Relaxed structures from a DFT study of an O vacancy in a stack of monoclinic HfO2(010) between Mo(110) electrodes with 5.6 more O per nm²

They can include metastable forms and reference structures, such as a clean host or a free molecule. Learned potentials proposed many of the starting structures, and made any amorphous part.

A periodic cell (Hf56Mo75O123), relaxed in r2SCAN:
254
Lattice="10.59 0 0 -1.6816 10.0883 0 -0.1836 -0.7258 30.254" pbc="T T T"
Mo 4.973 2.486 0.046
Mo 7.862 5.64 0.004
Mo 7.558 0.49 0.099
Mo 7.628 3.086 0.085
Mo -0.213 3.833 0.121
Mo -0.065 6.458 0.068
Mo 8.111 8.345 0.054
Mo 0.189 9.117 0.112
Mo 6.172 1.387 2.144
Mo 3.746 3.44 2.132
Mo 3.989 6.123 2.119
Mo 4.222 8.79 2.112
Mo 6.983 9.495 2.146
Mo 0.766 0.046 2.157
Mo 3.476 0.723 2.165
Mo 8.953 2.094 2.236
Mo 1.018 2.718 2.171
Mo 6.443 4.108 2.237
Mo 9.129 4.778 2.24
Mo 1.291 5.449 2.216
Mo 6.66 6.785 2.207
Mo -1.185 7.422 2.218
Mo 1.523 8.103 2.203
Mo 7.411 0.411 4.381
Mo 10.109 1.072 4.394
Mo 2.249 1.753 4.378
Mo 4.944 2.422 4.367
Mo 7.66 3.102 4.383
Mo -0.203 3.771 4.428
Mo 2.511 4.462 4.381
Mo 5.189 5.109 4.398
Mo 7.923 5.782 4.428
Mo 0.046 6.449 4.433
Mo 2.77 7.144 4.399
Mo 5.474 7.8 4.385
Mo 8.192 8.477 4.424
Mo 0.3 9.138 4.413
Mo 3.023 9.814 4.363
Mo 6.202 1.389 6.514
Mo 1.062 2.772 6.541
Mo 0.772 0.04 6.647
Mo 3.497 0.752 6.585
Mo 8.916 2.069 6.607
Mo 3.728 3.445 6.64
Mo 6.404 4.095 6.561
Mo 9.168 4.778 6.625
Mo 6.674 6.782 6.617
Mo 1.524 8.142 6.623
Mo 4.247 8.82 6.608
Mo 6.957 9.452 6.621
Mo 1.272 5.467 6.662
Mo 3.967 6.136 6.657
Mo -1.199 7.432 6.683
Mo 3.059 9.848 8.641
Mo 10.203 1.299 8.675
Mo 5.027 2.374 8.719
Mo 7.582 2.951 8.692
Mo 7.861 5.635 8.735
Mo 0.255 9.197 8.734
Mo 7.403 0.395 8.835
Mo 2.246 1.736 8.787
Mo 2.414 4.312 8.821
Mo 5.278 5.11 8.835
Mo 5.454 7.783 8.848
Mo -0.2 3.907 8.861
Mo 0.076 6.549 8.943
Mo 2.7 7.241 8.885
Mo 8.002 8.439 8.906
O 9.324 0.095 9.985
O 3.552 5.456 10.063
O 9.422 5.421 10.209
O -0.927 8.136 10.23
O -0.249 2.535 10.544
O 2.391 2.908 10.545
O 4.07 7.913 10.539
O 2.133 0.258 10.626
O 6.524 5.272 10.61
O 6.806 7.865 10.585
O 5.001 2.786 10.694
O 7.756 2.945 10.689
O 1.37 7.113 10.653
O 7.015 0.367 10.937
Hf 8.798 1.417 11.539
Hf 3.647 1.479 11.508
Hf 8.053 6.43 11.53
Hf 2.926 6.448 11.744
Hf 0.298 8.678 11.898
Hf 0.967 3.432 11.971
Hf 6.331 3.634 11.988
Hf 5.472 8.742 11.982
O 2.074 9.713 12.487
O 2.615 4.684 12.634
O 8.878 -0.304 12.694
O 7.969 4.803 12.745
O -1.175 7.358 12.882
O -0.41 2.243 13.058
O 2.254 2.194 13.054
O 4.89 2.292 13.122
O 6.763 7.304 13.122
O 4.123 7.385 13.098
O 7.548 2.295 13.157
O 1.493 7.355 13.175
O 0.069 4.75 13.318
O 5.301 4.822 13.355
O -0.646 9.758 13.402
O 6.296 -0.305 13.569
Hf 3.675 3.694 14.125
Hf 8.974 3.691 14.121
Hf 8.172 8.705 14.078
Hf 2.866 8.775 14.168
Hf 0.16 6.439 14.536
Hf 0.976 1.363 14.58
Hf 6.268 1.438 14.601
Hf 5.468 6.473 14.581
O 9.853 0.338 15.232
O 4.493 0.405 15.236
O 3.71 5.421 15.234
O 9.033 5.406 15.24
O 2.398 2.795 15.581
O 7.711 2.821 15.634
O -1.042 7.835 15.638
O 1.592 7.864 15.649
O 6.894 7.864 15.616
O -0.235 2.802 15.676
O 5.04 2.846 15.718
O 4.236 7.856 15.707
O 1.077 5.398 16.012
O 6.375 5.401 16.042
O 1.883 0.366 16.089
O 7.174 0.394 16.116
Hf 3.622 1.442 16.748
Hf 8.937 1.418 16.717
Hf 2.807 6.471 16.724
Hf 8.106 6.47 16.71
Hf 1.047 3.677 17.144
Hf 6.353 3.679 17.169
Hf 0.223 8.704 17.151
Hf 5.522 8.727 17.166
O 3.643 -0.314 17.826
O 8.949 -0.316 17.82
O 2.791 4.723 17.813
O 8.091 4.738 17.825
O -0.372 2.289 18.196
O 4.921 2.287 18.22
O -1.205 7.338 18.18
O 4.084 7.334 18.213
O 2.267 2.297 18.276
O 7.574 2.292 18.284
O 1.44 7.325 18.285
O 6.738 7.329 18.277
O 0.149 4.733 18.639
O 1.008 -0.325 18.669
O 6.298 -0.328 18.681
O 5.438 4.736 18.656
Hf 3.701 3.694 19.32
Hf 8.999 3.684 19.306
Hf 2.863 8.726 19.316
Hf 8.166 8.725 19.31
Hf 0.992 1.414 19.748
Hf 5.446 6.474 19.75
Hf 6.292 1.421 19.753
Hf 0.16 6.458 19.755
O 4.55 0.369 20.426
O 9.845 0.373 20.411
O 3.705 5.421 20.422
O 9.006 5.419 20.411
O 2.422 2.812 20.8
O 7.719 2.821 20.785
O 1.584 7.861 20.792
O 6.876 7.87 20.787
O -0.226 2.816 20.863
O 5.068 2.813 20.87
O -1.061 7.854 20.862
O 4.228 7.851 20.895
O 1.064 5.412 21.248
O 6.366 5.421 21.23
O 1.902 0.378 21.259
O 7.204 0.378 21.251
Hf 3.641 1.42 21.908
Hf 8.939 1.436 21.901
Hf 2.797 6.478 21.925
Hf 8.092 6.481 21.896
Hf 1.059 3.66 22.344
Hf 6.352 3.688 22.326
Hf 0.227 8.719 22.338
Hf 5.504 8.73 22.348
O 3.635 -0.298 23.047
O 8.936 -0.294 23.027
O 2.776 4.741 23.027
O 8.077 4.761 23.022
O -0.357 2.283 23.378
O 4.92 2.29 23.378
O 7.568 2.294 23.415
O 1.435 7.34 23.424
O 4.069 7.348 23.435
O 6.72 7.342 23.43
O -1.211 7.356 23.374
O 2.281 2.286 23.48
O 6.261 -0.299 23.821
O 0.126 4.734 23.824
O 5.419 4.74 23.8
O 1.031 -0.317 23.863
Hf 3.701 3.68 24.485
Hf 9.011 3.688 24.46
Hf 8.187 8.747 24.466
Hf 2.873 8.772 24.534
Hf 6.277 1.449 24.911
Hf 0.185 6.435 24.902
Hf 5.468 6.451 24.927
Hf 1.045 1.387 25.002
O 9.974 0.297 25.708
O 4.619 0.368 25.737
O 3.772 5.349 25.664
O 7.702 2.874 25.891
O 1.613 7.818 25.927
O 6.943 7.864 25.909
O -0.258 2.801 25.979
O 5.091 2.828 26.01
O 2.386 2.873 25.993
O -1.013 7.777 26.088
O 4.272 7.769 26.181
O 7.311 0.333 26.253
O 6.508 5.438 26.332
O 1.044 5.405 26.407
O 2.097 0.353 26.478
Hf 8.89 1.51 27.035
Hf 2.795 6.372 27.121
Hf 8.175 6.49 27.106
Hf 3.686 1.674 27.154
Hf 0.305 8.637 27.438
Hf 5.697 8.758 27.374
Hf 6.43 3.738 27.515
Hf 0.859 3.63 27.58
O 8.093 4.833 28.217
O 7.387 2.18 28.31
O 8.708 -0.095 28.391
O 1.978 7.802 28.447
O -0.467 2.242 28.489
O 2.159 2.355 28.51
O 4.725 3.063 28.497
O 2.131 4.956 28.532
O 6.818 7.369 28.469
O -0.882 7.21 28.654
O 3.937 0.484 28.84
O 4.219 6.065 28.82
O 1.101 -0.271 28.924
O 4.496 8.793 29.022
Mo 9.924 0.379 30.076
Mo 2.12 1.012 30.201
Mo 2.178 3.667 30.229
Mo 5.015 4.46 30.164
Mo 2.483 6.346 30.167
Mo 5.384 7.075 30.174
Mo 2.665 9 30.187

A periodic cell (Hf56Mo75O123), relaxed in r2SCAN:
254
Lattice="10.59 0 0 -1.6816 10.0883 0 -0.1836 -0.7258 30.254" pbc="T T T"
Mo 2.159 1.779 0.04
Mo 4.963 2.482 0.015
Mo 2.345 4.412 0.002
Mo 7.831 5.662 0.014
Mo 7.53 0.494 0.134
Mo 7.595 3.094 0.077
Mo -0.261 3.845 0.118
Mo -0.085 6.481 0.116
Mo 0.158 9.17 0.109
Mo 8.053 8.393 0.174
Mo 3.427 0.746 2.148
Mo 6.132 1.401 2.144
Mo 3.724 3.452 2.134
Mo 3.95 6.133 2.12
Mo 4.182 8.802 2.119
Mo 0.727 0.055 2.209
Mo 0.976 2.732 2.169
Mo 6.4 4.119 2.234
Mo 9.085 4.785 2.243
Mo 1.249 5.465 2.225
Mo 6.618 6.782 2.233
Mo -1.218 7.435 2.244
Mo 1.498 8.123 2.212
Mo 6.934 9.508 2.188
Mo 8.907 2.113 2.252
Mo 7.368 0.422 4.394
Mo 10.08 1.085 4.402
Mo 2.22 1.766 4.388
Mo 4.904 2.426 4.367
Mo 7.624 3.109 4.392
Mo -0.242 3.784 4.446
Mo 2.479 4.464 4.381
Mo 5.158 5.114 4.409
Mo 7.885 5.791 4.432
Mo 0.017 6.461 4.444
Mo 2.737 7.149 4.404
Mo 5.434 7.806 4.398
Mo 0.272 9.149 4.423
Mo 2.99 9.823 4.375
Mo 8.154 8.483 4.452
Mo 6.171 1.396 6.525
Mo 1.034 2.779 6.546
Mo 3.468 0.757 6.594
Mo 8.882 2.072 6.619
Mo 3.696 3.452 6.644
Mo 6.37 4.1 6.562
Mo 9.143 4.779 6.629
Mo 6.646 6.786 6.634
Mo 1.494 8.149 6.634
Mo 4.217 8.823 6.614
Mo 6.928 9.46 6.628
Mo 0.743 0.047 6.654
Mo 1.243 5.477 6.674
Mo 3.936 6.141 6.665
Mo -1.228 7.434 6.693
Mo 10.182 1.298 8.678
Mo 5.005 2.379 8.723
Mo 7.568 2.955 8.688
Mo 7.832 5.632 8.739
Mo 0.225 9.199 8.74
Mo 3.035 9.854 8.651
Mo 7.367 0.386 8.845
Mo 2.222 1.741 8.789
Mo 2.397 4.309 8.829
Mo 5.256 5.105 8.836
Mo 5.433 7.799 8.848
Mo -0.216 3.904 8.864
Mo 0.058 6.545 8.941
Mo 2.678 7.246 8.889
Mo 7.984 8.441 8.914
O 9.307 0.095 9.992
O 3.539 5.451 10.067
O 9.411 5.412 10.21
O -0.959 8.132 10.26
O 2.125 0.251 10.639
O -0.254 2.533 10.556
O 2.39 2.901 10.556
O 6.52 5.272 10.621
O 4.056 7.906 10.557
O 6.796 7.863 10.593
O 4.996 2.793 10.701
O 7.756 2.937 10.691
O 1.353 7.108 10.666
O 7.003 0.368 10.958
Hf 8.797 1.411 11.541
Hf 3.654 1.467 11.495
Hf 8.06 6.434 11.517
Hf 2.922 6.446 11.74
Hf 0.298 8.669 11.893
Hf 0.972 3.424 11.969
Hf 6.338 3.634 11.979
Hf 5.47 8.733 11.978
O 2.079 9.704 12.492
O 2.623 4.68 12.642
O 7.98 4.803 12.745
O 7.2 9.778 12.7
O -1.17 7.346 12.899
O -0.404 2.235 13.067
O 2.26 2.189 13.063
O 4.897 2.279 13.126
O 6.767 7.299 13.129
O 4.125 7.371 13.108
O 7.555 2.292 13.162
O 1.497 7.348 13.184
O 0.077 4.744 13.324
O 5.311 4.809 13.366
O -0.641 9.748 13.411
O 6.303 -0.318 13.58
Hf 3.681 3.685 14.113
Hf 8.979 3.688 14.109
Hf 8.177 8.699 14.071
Hf 2.871 8.768 14.16
Hf 0.166 6.433 14.529
Hf 0.985 1.355 14.574
Hf 6.276 1.431 14.592
Hf 5.476 6.464 14.575
O 9.864 0.328 15.236
O 4.503 0.395 15.239
O 3.722 5.406 15.243
O 9.045 5.393 15.248
O 2.411 2.79 15.59
O 7.724 2.815 15.639
O -1.031 7.825 15.649
O 6.906 7.855 15.624
O -0.222 2.795 15.683
O 5.053 2.835 15.724
O 4.248 7.846 15.714
O 1.607 7.857 15.656
O 1.089 5.394 16.018
O 6.392 5.393 16.045
O 1.897 0.36 16.094
O 7.189 0.386 16.117
Hf 3.639 1.433 16.737
Hf 8.952 1.408 16.708
Hf 2.825 6.462 16.717
Hf 8.123 6.458 16.701
Hf 1.064 3.672 17.132
Hf 0.244 8.694 17.141
Hf 6.372 3.668 17.157
Hf 5.54 8.718 17.153
O 3.662 -0.323 17.825
O 8.97 -0.33 17.819
O 2.805 4.72 17.824
O 8.105 4.734 17.837
O -0.353 2.278 18.199
O 4.938 2.276 18.222
O -1.182 7.316 18.188
O 4.106 7.318 18.22
O 2.288 2.292 18.281
O 7.592 2.282 18.283
O 1.461 7.318 18.293
O 6.758 7.319 18.28
O 0.168 4.722 18.645
O 1.033 -0.342 18.671
O 6.312 -0.336 18.673
O 5.454 4.725 18.654
Hf 3.721 3.684 19.308
Hf 9.017 3.673 19.299
Hf 2.885 8.72 19.303
Hf 8.19 8.697 19.29
Hf 1.013 1.412 19.725
Hf 6.305 1.412 19.738
Hf 5.476 6.463 19.739
Hf 0.185 6.446 19.75
O 9.874 0.347 20.379
O 4.562 0.365 20.42
O 3.745 5.394 20.445
O 9.043 5.392 20.442
O 2.437 2.822 20.813
O 7.739 2.803 20.781
O 1.618 7.849 20.798
O 6.915 7.841 20.796
O -0.202 2.798 20.858
O 5.088 2.805 20.867
O -1.034 7.841 20.87
O 4.263 7.837 20.886
O 7.232 0.34 21.222
O 6.408 5.404 21.225
O 1.912 0.384 21.259
O 1.095 5.407 21.258
Hf 8.959 1.373 21.835
Hf 3.665 1.423 21.901
Hf 2.847 6.47 21.909
Hf 8.125 6.457 21.904
Hf 1.084 3.663 22.342
Hf 6.361 3.688 22.32
Hf 0.254 8.737 22.309
Hf 5.542 8.703 22.345
O 3.666 -0.301 23.023
O 8.983 -0.327 23.011
O 2.74 4.769 23.089
O 8.072 4.751 23.097
O -0.332 2.215 23.328
O 7.601 2.243 23.37
O 4.94 2.299 23.366
O -1.165 7.306 23.39
O 4.114 7.341 23.421
O 1.496 7.356 23.404
O 2.296 2.285 23.481
O 6.766 7.326 23.458
O 6.301 -0.3 23.799
O 5.408 4.755 23.771
O 1.078 -0.365 23.886
O 0.042 4.732 23.854
Hf 9.033 3.476 24.346
Hf 3.724 3.677 24.5
Hf 8.209 8.725 24.488
Hf 2.924 8.783 24.523
Hf 0.316 6.512 24.82
Hf 6.285 1.449 24.9
Hf 5.51 6.448 24.948
Hf 1.105 1.348 25.029
O 10.005 0.289 25.702
O 4.634 0.381 25.678
O 3.849 5.329 25.712
O 7.745 2.874 25.835
O -0.239 2.806 25.93
O 1.636 7.811 25.89
O 5.131 2.837 25.993
O 2.402 2.874 25.992
O -1.02 7.591 26.03
O 6.935 7.929 25.957
O 7.308 0.363 26.243
O 6.732 5.441 26.205
O 4.28 7.774 26.157
O 0.996 5.397 26.368
O 2.125 0.337 26.482
Hf 8.909 1.515 27.041
Hf 2.801 6.352 27.136
Hf 3.737 1.671 27.184
Hf 8.115 6.647 27.341
Hf 5.633 8.818 27.383
Hf 6.468 3.773 27.497
Hf 0.338 8.624 27.501
Hf 0.92 3.595 27.572
O 8.143 4.859 28.177
O 7.388 2.21 28.266
O 8.708 -0.076 28.368
O -0.474 2.32 28.445
O 2.03 7.817 28.389
O 2.212 2.323 28.525
O 4.745 3.109 28.463
O 2.106 4.965 28.516
O 6.745 7.433 28.508
O -0.835 7.239 28.6
O 4.185 0.451 28.702
O 4.203 6.078 28.8
O 1.033 -0.247 28.916
O 4.496 8.778 29.06
Mo 9.881 0.374 30.098
Mo 5.012 4.453 30.146
Mo 2.455 6.357 30.187
Mo 5.323 7.072 30.219
Mo 2.614 9.03 30.153

A periodic cell (Hf56Mo75O123, net moment 1 μB), relaxed in r2SCAN:
254
Lattice="10.59 0 0 -1.6816 10.0883 0 -0.1836 -0.7258 30.254" pbc="T T T"
Mo 4.97 2.491 0.043
Mo 7.851 5.644 0.004
Mo 7.55 0.493 0.112
Mo 7.62 3.09 0.079
Mo -0.225 3.838 0.119
Mo -0.073 6.464 0.087
Mo 8.088 8.369 0.112
Mo 0.175 9.13 0.113
Mo 6.16 1.392 2.143
Mo 3.739 3.444 2.132
Mo 3.975 6.127 2.116
Mo 4.211 8.794 2.115
Mo 0.757 0.054 2.174
Mo 3.461 0.729 2.159
Mo 8.94 2.1 2.239
Mo 1.007 2.72 2.169
Mo 6.43 4.113 2.237
Mo 9.114 4.78 2.239
Mo 1.277 5.455 2.218
Mo 6.646 6.782 2.214
Mo -1.197 7.427 2.228
Mo 1.512 8.11 2.207
Mo 6.967 9.5 2.163
Mo 7.397 0.415 4.385
Mo 10.1 1.077 4.396
Mo 2.24 1.759 4.38
Mo 4.931 2.423 4.367
Mo 7.65 3.105 4.385
Mo -0.215 3.775 4.431
Mo 2.502 4.463 4.381
Mo 5.18 5.111 4.4
Mo 7.911 5.785 4.428
Mo 0.037 6.452 4.436
Mo 2.761 7.146 4.399
Mo 5.461 7.802 4.389
Mo 8.181 8.48 4.432
Mo 0.293 9.142 4.416
Mo 3.012 9.818 4.366
Mo 6.193 1.392 6.516
Mo 1.054 2.775 6.541
Mo 0.763 0.043 6.648
Mo 3.488 0.753 6.587
Mo 8.906 2.07 6.609
Mo 3.719 3.448 6.64
Mo 6.393 4.097 6.56
Mo 9.162 4.778 6.625
Mo 6.666 6.784 6.622
Mo 1.514 8.145 6.625
Mo 4.238 8.821 6.609
Mo 6.948 9.454 6.622
Mo 1.263 5.471 6.664
Mo 3.957 6.138 6.659
Mo -1.208 7.433 6.686
Mo 3.052 9.851 8.643
Mo 10.197 1.298 8.673
Mo 5.02 2.377 8.719
Mo 7.579 2.952 8.689
Mo 7.852 5.633 8.735
Mo 0.246 9.199 8.734
Mo 7.391 0.392 8.836
Mo 2.239 1.739 8.785
Mo 2.409 4.312 8.823
Mo 5.271 5.108 8.834
Mo 5.447 7.788 8.846
Mo -0.204 3.906 8.86
Mo 0.071 6.547 8.94
Mo 2.693 7.244 8.884
Mo 7.997 8.44 8.907
O 9.319 0.095 9.986
O 3.549 5.454 10.063
O 9.42 5.416 10.208
O -0.938 8.135 10.239
O -0.249 2.534 10.547
O 2.392 2.905 10.548
O 4.067 7.91 10.545
O 2.13 0.256 10.63
O 6.525 5.272 10.613
O 6.804 7.865 10.587
O 5 2.79 10.695
O 7.757 2.942 10.689
O 1.364 7.112 10.657
O 7.012 0.367 10.943
Hf 8.799 1.415 11.537
Hf 3.652 1.474 11.499
Hf 8.057 6.432 11.521
Hf 2.926 6.448 11.74
Hf 0.3 8.675 11.893
Hf 0.971 3.429 11.967
Hf 6.335 3.635 11.982
Hf 5.473 8.739 11.978
O 2.078 9.71 12.487
O 2.619 4.684 12.636
O 8.881 -0.305 12.694
O 7.974 4.804 12.744
O -1.171 7.354 12.888
O -0.407 2.241 13.06
O 2.257 2.193 13.056
O 4.894 2.287 13.121
O 6.766 7.303 13.123
O 4.125 7.38 13.101
O 7.552 2.294 13.157
O 1.496 7.353 13.177
O 0.073 4.748 13.318
O 5.305 4.817 13.357
O -0.643 9.754 13.404
O 6.3 -0.309 13.571
Hf 3.678 3.691 14.117
Hf 8.977 3.691 14.113
Hf 8.175 8.703 14.072
Hf 2.869 8.773 14.162
Hf 0.162 6.437 14.53
Hf 0.98 1.361 14.575
Hf 6.272 1.436 14.594
Hf 5.471 6.47 14.576
O 9.858 0.335 15.232
O 4.497 0.401 15.235
O 3.715 5.415 15.236
O 9.038 5.401 15.241
O 2.403 2.794 15.582
O 7.717 2.82 15.634
O -1.037 7.831 15.641
O 6.899 7.862 15.618
O -0.229 2.8 15.677
O 5.046 2.842 15.718
O 1.599 7.863 15.65
O 4.241 7.853 15.708
O 1.082 5.397 16.012
O 6.383 5.398 16.041
O 1.889 0.364 16.089
O 7.18 0.392 16.114
Hf 3.629 1.439 16.74
Hf 8.944 1.415 16.71
Hf 2.814 6.468 16.718
Hf 8.113 6.466 16.703
Hf 1.054 3.676 17.136
Hf 0.232 8.7 17.144
Hf 6.361 3.676 17.161
Hf 5.529 8.724 17.157
O 3.651 -0.316 17.824
O 8.957 -0.32 17.818
O 2.797 4.723 17.815
O 8.096 4.738 17.828
O -0.364 2.285 18.195
O 4.928 2.283 18.219
O -1.197 7.33 18.182
O 4.092 7.329 18.214
O 2.275 2.296 18.274
O 7.582 2.29 18.282
O 1.448 7.323 18.286
O 6.745 7.327 18.276
O 0.155 4.73 18.638
O 1.018 -0.332 18.668
O 6.303 -0.33 18.676
O 5.445 4.732 18.652
Hf 3.709 3.691 19.311
Hf 9.006 3.682 19.3
Hf 2.871 8.725 19.308
Hf 8.174 8.714 19.298
Hf 1.001 1.413 19.734
Hf 6.297 1.419 19.744
Hf 5.457 6.472 19.741
Hf 0.168 6.455 19.75
O 4.555 0.367 20.423
O 9.856 0.363 20.396
O 3.721 5.412 20.426
O 9.019 5.41 20.423
O 2.431 2.812 20.8
O 7.727 2.817 20.782
O 1.596 7.858 20.794
O 6.888 7.861 20.788
O -0.215 2.807 20.858
O 5.076 2.811 20.868
O -1.053 7.849 20.868
O 4.241 7.846 20.889
O 7.214 0.366 21.238
O 1.079 5.408 21.243
O 6.381 5.415 21.226
O 1.907 0.379 21.256
Hf 3.651 1.42 21.903
Hf 8.947 1.411 21.869
Hf 2.816 6.474 21.913
Hf 8.1 6.475 21.896
Hf 1.073 3.66 22.334
Hf 6.354 3.691 22.322
Hf 0.234 8.728 22.325
Hf 5.514 8.722 22.346
O 3.644 -0.302 23.038
O 8.951 -0.304 23.017
O 2.769 4.748 23.039
O 8.073 4.766 23.054
O -0.351 2.258 23.358
O 4.929 2.292 23.372
O 7.586 2.282 23.398
O -1.201 7.332 23.387
O 1.45 7.337 23.413
O 4.08 7.35 23.426
O 6.732 7.338 23.439
O 2.286 2.284 23.477
O 6.273 -0.295 23.811
O 0.105 4.729 23.82
O 5.414 4.746 23.789
O 1.044 -0.333 23.867
Hf 9.021 3.597 24.403
Hf 3.707 3.678 24.488
Hf 8.189 8.745 24.473
Hf 2.891 8.778 24.532
Hf 6.278 1.455 24.907
Hf 0.231 6.468 24.856
Hf 5.475 6.452 24.933
Hf 1.068 1.375 25.013
O 9.984 0.299 25.702
O 4.627 0.37 25.726
O 3.781 5.347 25.671
O 7.716 2.881 25.864
O 1.611 7.807 25.898
O 6.933 7.894 25.922
O -0.254 2.809 25.963
O 5.102 2.834 26.002
O 2.393 2.871 25.989
O -1.021 7.713 26.061
O 7.309 0.348 26.244
O 4.266 7.774 26.17
O 6.576 5.444 26.289
O 0.994 5.409 26.404
O 2.105 0.344 26.472
Hf 8.894 1.514 27.036
Hf 2.786 6.364 27.128
Hf 3.699 1.677 27.168
Hf 8.135 6.575 27.223
Hf 5.664 8.788 27.374
Hf 6.444 3.753 27.509
Hf 0.306 8.626 27.451
Hf 0.866 3.622 27.59
O 8.125 4.838 28.186
O 7.387 2.191 28.288
O 8.708 -0.09 28.373
O 1.985 7.817 28.409
O -0.469 2.255 28.478
O 2.171 2.351 28.504
O 4.732 3.073 28.482
O 2.124 4.959 28.523
O 6.792 7.397 28.474
O -0.877 7.229 28.623
O 3.967 0.482 28.825
O 4.21 6.078 28.807
O 1.088 -0.266 28.915
O 4.489 8.802 29.03
Mo 9.913 0.381 30.075
Mo 2.081 1.026 30.218
Mo 2.174 3.67 30.237
Mo 5.019 4.458 30.152
Mo 2.479 6.35 30.175
Mo 5.357 7.077 30.194
Mo 2.645 8.997 30.182
